Relaxed surfaces of Zn2Mn3O8 (P4332)

Miller indices refer to the conventional cell with roughly a = 8.2 Å. A slab's termination, or an adsorbate's site, needn't be the most stable one. Unless it was free, the lattice is the bulk crystal's, which may come from another functional.

A (110) slab with H added as an adsorbate (1 H, 24 Mn, 64 O and 16 Zn atoms, net moment 1 μB), relaxed in RPBE with the first 53 atoms held:
105
Lattice="8.3494 0 0 -0.0084 11.8062 0 0 0 26.0874" pbc="T T F"
O 7.448 0.001 6.149
O 7.09 2.957 6.15
O 7.392 5.931 6.168
O 7.127 8.837 6.163
Mn 7.269 1.481 7.196
Mn 7.295 4.448 7.236
Mn 7.235 10.317 7.231
Mn 7.266 7.386 7.275
O 5.348 1.286 7.38
O 0.842 1.677 7.38
O 0.852 4.293 7.397
O 5.33 10.471 7.407
O 5.38 4.594 7.474
O 0.791 10.178 7.482
Zn 1.697 0.018 7.631
Zn 4.491 2.945 7.624
O 5.333 7.246 7.555
O 0.844 7.512 7.565
Zn 1.809 5.895 7.807
Zn 4.376 8.863 7.804
O 7.101 0.004 8.724
Mn 0.998 2.97 8.749
O 7.439 2.96 8.724
O 7.178 5.884 8.697
O 7.355 8.882 8.696
Mn 5.186 11.798 8.75
Mn 5.24 5.893 8.831
Mn 0.946 8.872 8.829
O 3.212 0.013 8.892
O 2.979 2.95 8.891
O 3.36 5.723 8.911
O 2.824 9.048 8.902
O 4.996 1.382 10.057
O 1.197 1.574 10.054
O 1.257 4.424 10.073
O 4.925 10.348 10.084
Mn 3.096 1.48 10.266
Mn 3.106 4.418 10.296
O 5.107 4.537 10.3
O 1.081 10.234 10.296
Mn 3.074 10.348 10.291
Zn 8.278 0.104 10.375
Zn 6.262 2.855 10.377
Zn 8.316 5.915 10.377
O 5.321 7.084 10.387
O 0.86 7.686 10.386
Zn 6.217 8.854 10.378
O 3.005 0.071 11.472
O 3.194 2.891 11.467
O 3.264 5.629 11.681
O 2.916 9.134 11.677
Mn 5.183 5.876 11.793
Mn 1.001 8.891 11.792
O 7.076 5.647 11.876
O 7.445 9.134 11.901
O 7.374 0.059 12.117
O 7.199 2.878 12.102
Zn 2.116 0.081 13.217
Zn 4.104 2.835 13.218
Zn 2.063 5.949 13.183
O 5.02 7.066 13.215
O 1.161 7.696 13.204
Zn 4.131 8.84 13.199
Mn 7.279 1.483 13.328
Mn 7.265 4.438 13.262
O 5.247 4.524 13.28
O 0.932 10.226 13.29
Mn 7.288 10.341 13.281
O 0.718 4.537 13.434
O 5.374 1.357 13.529
O 5.431 10.334 13.493
O 0.828 1.51 13.616
O 7.374 2.936 14.659
O 6.987 5.705 14.673
O 7.557 9.06 14.687
O 7.142 11.804 14.699
Mn 1.044 3.002 14.769
Mn 5.121 5.866 14.753
Mn 1.079 8.856 14.765
Mn 5.179 11.759 14.828
O 2.978 2.857 14.932
O 3.168 5.843 14.903
O 3.018 8.862 14.898
O 3.274 11.78 14.893
Zn 0.222 5.855 15.742
Zn 5.993 8.804 15.745
Zn 5.868 2.939 15.874
O 5.033 7.203 16.041
O 1.157 7.485 16.021
Zn 0.214 11.712 16.009
O 4.978 4.566 16.127
O 1.246 10.159 16.123
O 5.083 1.259 16.23
O 1.16 4.251 16.209
O 5.08 10.429 16.173
Mn 3.097 7.337 16.316
Mn 3.209 1.419 16.446
Mn 3.074 4.409 16.357
Mn 3.163 10.269 16.373
O 1.117 1.533 16.524
H 0.95 1.978 17.373
O 2.976 5.895 17.427
O 3.228 8.786 17.402
O 3.257 2.898 17.481
O 3.08 11.732 17.46

A (110) slab with H added as an adsorbate (1 H, 24 Mn, 64 O and 16 Zn atoms, net moment 1 μB), relaxed in RPBE with the first 53 atoms held:
105
Lattice="8.3494 0 0 -0.0084 11.8062 0 0 0 26.0874" pbc="T T F"
O 7.448 0.001 6.149
O 7.09 2.957 6.15
O 7.392 5.931 6.168
O 7.127 8.837 6.163
Mn 7.269 1.481 7.196
Mn 7.295 4.448 7.236
Mn 7.235 10.317 7.231
Mn 7.266 7.386 7.275
O 5.348 1.286 7.38
O 0.842 1.677 7.38
O 0.852 4.293 7.397
O 5.33 10.471 7.407
O 5.38 4.594 7.474
O 0.791 10.178 7.482
Zn 1.697 0.018 7.631
Zn 4.491 2.945 7.624
O 5.333 7.246 7.555
O 0.844 7.512 7.565
Zn 1.809 5.895 7.807
Zn 4.376 8.863 7.804
O 7.101 0.004 8.724
Mn 0.998 2.97 8.749
O 7.439 2.96 8.724
O 7.178 5.884 8.697
O 7.355 8.882 8.696
Mn 5.186 11.798 8.75
Mn 5.24 5.893 8.831
Mn 0.946 8.872 8.829
O 3.212 0.013 8.892
O 2.979 2.95 8.891
O 3.36 5.723 8.911
O 2.824 9.048 8.902
O 4.996 1.382 10.057
O 1.197 1.574 10.054
O 1.257 4.424 10.073
O 4.925 10.348 10.084
Mn 3.096 1.48 10.266
Mn 3.106 4.418 10.296
O 5.107 4.537 10.3
O 1.081 10.234 10.296
Mn 3.074 10.348 10.291
Zn 8.278 0.104 10.375
Zn 6.262 2.855 10.377
Zn 8.316 5.915 10.377
O 5.321 7.084 10.387
O 0.86 7.686 10.386
Zn 6.217 8.854 10.378
O 3.005 0.071 11.472
O 3.194 2.891 11.467
O 3.264 5.629 11.681
O 2.916 9.134 11.677
Mn 5.183 5.876 11.793
Mn 1.001 8.891 11.792
O 7.095 5.642 11.909
O 7.445 9.14 11.89
O 7.363 0.078 12.099
O 7.177 2.916 12.111
Zn 2.085 0.127 13.195
Zn 4.1 2.843 13.202
Zn 2.096 5.923 13.244
O 5.012 7.063 13.22
O 1.163 7.686 13.2
Zn 4.15 8.844 13.174
Mn 7.263 1.496 13.307
Mn 7.253 4.437 13.308
O 5.252 4.543 13.325
O 0.923 10.24 13.267
Mn 7.276 10.358 13.264
O 5.374 1.373 13.479
O 0.799 1.575 13.54
O 5.431 10.334 13.482
O 0.758 4.457 13.558
O 7.145 0.016 14.668
O 7.378 2.951 14.686
O 6.993 5.724 14.701
Mn 1.05 8.891 14.736
O 7.543 9.064 14.657
Mn 5.178 0.002 14.803
O 2.907 2.844 14.791
Mn 1.034 2.96 14.844
Mn 5.112 5.906 14.806
O 3.264 11.788 14.828
O 3.012 8.893 14.872
O 3.17 5.934 14.99
Zn 0.263 5.869 15.729
Zn 5.991 8.904 15.747
Zn 0.302 0.036 15.917
Zn 5.871 2.982 15.957
O 1.152 7.544 16.017
O 5.026 1.306 16.147
O 5.022 7.302 16.06
O 1.215 10.212 16.066
O 1.163 1.678 16.231
O 1.174 4.268 16.243
O 5.01 4.632 16.214
O 5.052 10.505 16.173
Mn 3.092 7.52 16.276
Mn 3.129 10.37 16.325
Mn 3.097 1.475 16.356
Mn 3.083 4.426 16.487
O 3.212 8.923 17.401
O 2.96 11.805 17.398
O 3.293 2.862 17.463
O 2.931 6.221 17.644
H 3.509 6.415 18.402

A (110) slab (24 Mn, 64 O and 16 Zn atoms), relaxed in RPBE with the first 53 atoms held:
104
Lattice="8.3494 0 0 -0.0084 11.8062 0 0 0 26.0874" pbc="T T F"
O 7.448 0.001 6.149
O 7.09 2.957 6.15
O 7.392 5.931 6.168
O 7.127 8.837 6.163
Mn 7.269 1.481 7.196
Mn 7.295 4.448 7.236
Mn 7.235 10.317 7.231
Mn 7.266 7.386 7.275
O 5.348 1.286 7.38
O 0.842 1.677 7.38
O 0.852 4.293 7.397
O 5.33 10.471 7.407
O 5.38 4.594 7.474
O 0.791 10.178 7.482
Zn 1.697 0.018 7.631
Zn 4.491 2.945 7.624
O 5.333 7.246 7.555
O 0.844 7.512 7.565
Zn 1.809 5.895 7.807
Zn 4.376 8.863 7.804
O 7.101 0.004 8.724
Mn 0.998 2.97 8.749
O 7.439 2.96 8.724
O 7.178 5.884 8.697
O 7.355 8.882 8.696
Mn 5.186 11.798 8.75
Mn 5.24 5.893 8.831
Mn 0.946 8.872 8.829
O 3.212 0.013 8.892
O 2.979 2.95 8.891
O 3.36 5.723 8.911
O 2.824 9.048 8.902
O 4.996 1.382 10.057
O 1.197 1.574 10.054
O 1.257 4.424 10.073
O 4.925 10.348 10.084
Mn 3.096 1.48 10.266
Mn 3.106 4.418 10.296
O 5.107 4.537 10.3
O 1.081 10.234 10.296
Mn 3.074 10.348 10.291
Zn 8.278 0.104 10.375
Zn 6.262 2.855 10.377
Zn 8.316 5.915 10.377
O 5.321 7.084 10.387
O 0.86 7.686 10.386
Zn 6.217 8.854 10.378
O 3.005 0.071 11.472
O 3.194 2.891 11.467
O 3.264 5.629 11.681
O 2.916 9.134 11.677
Mn 5.183 5.876 11.793
Mn 1.001 8.891 11.792
O 7.101 5.629 11.901
O 7.443 9.138 11.896
O 7.364 0.069 12.109
O 7.178 2.89 12.108
Zn 2.091 0.098 13.205
Zn 4.108 2.851 13.205
Zn 2.05 5.915 13.204
O 5.029 7.073 13.203
O 1.159 7.681 13.196
Zn 4.13 8.849 13.202
Mn 7.268 1.476 13.314
Mn 7.259 4.417 13.288
O 5.262 4.532 13.286
O 0.921 10.228 13.281
Mn 7.274 10.342 13.285
O 5.374 1.379 13.52
O 0.815 1.565 13.546
O 0.758 4.422 13.52
O 5.424 10.339 13.499
O 7.149 0.007 14.686
O 7.389 2.939 14.689
O 6.998 5.703 14.677
O 7.537 9.05 14.671
Mn 1.019 2.962 14.838
Mn 5.127 5.894 14.757
Mn 1.06 8.866 14.756
Mn 5.163 11.792 14.836
O 3.268 -0.001 14.853
O 2.93 2.952 14.865
O 3.176 5.882 14.896
O 3 8.886 14.888
Zn 0.204 5.881 15.779
Zn 5.98 8.865 15.766
Zn 0.32 0.018 15.933
Zn 5.875 2.947 15.953
O 5.034 7.24 16.029
O 1.148 7.505 16.021
O 4.98 4.59 16.112
O 1.205 10.18 16.096
O 5.021 1.289 16.195
O 1.165 1.68 16.223
O 1.152 4.277 16.203
O 5.04 10.472 16.185
Mn 3.063 4.446 16.349
Mn 3.091 7.371 16.309
Mn 3.09 1.482 16.386
Mn 3.119 10.309 16.351
O 3.262 2.955 17.433
O 2.971 5.928 17.42
O 3.197 8.828 17.387
O 2.945 11.799 17.398
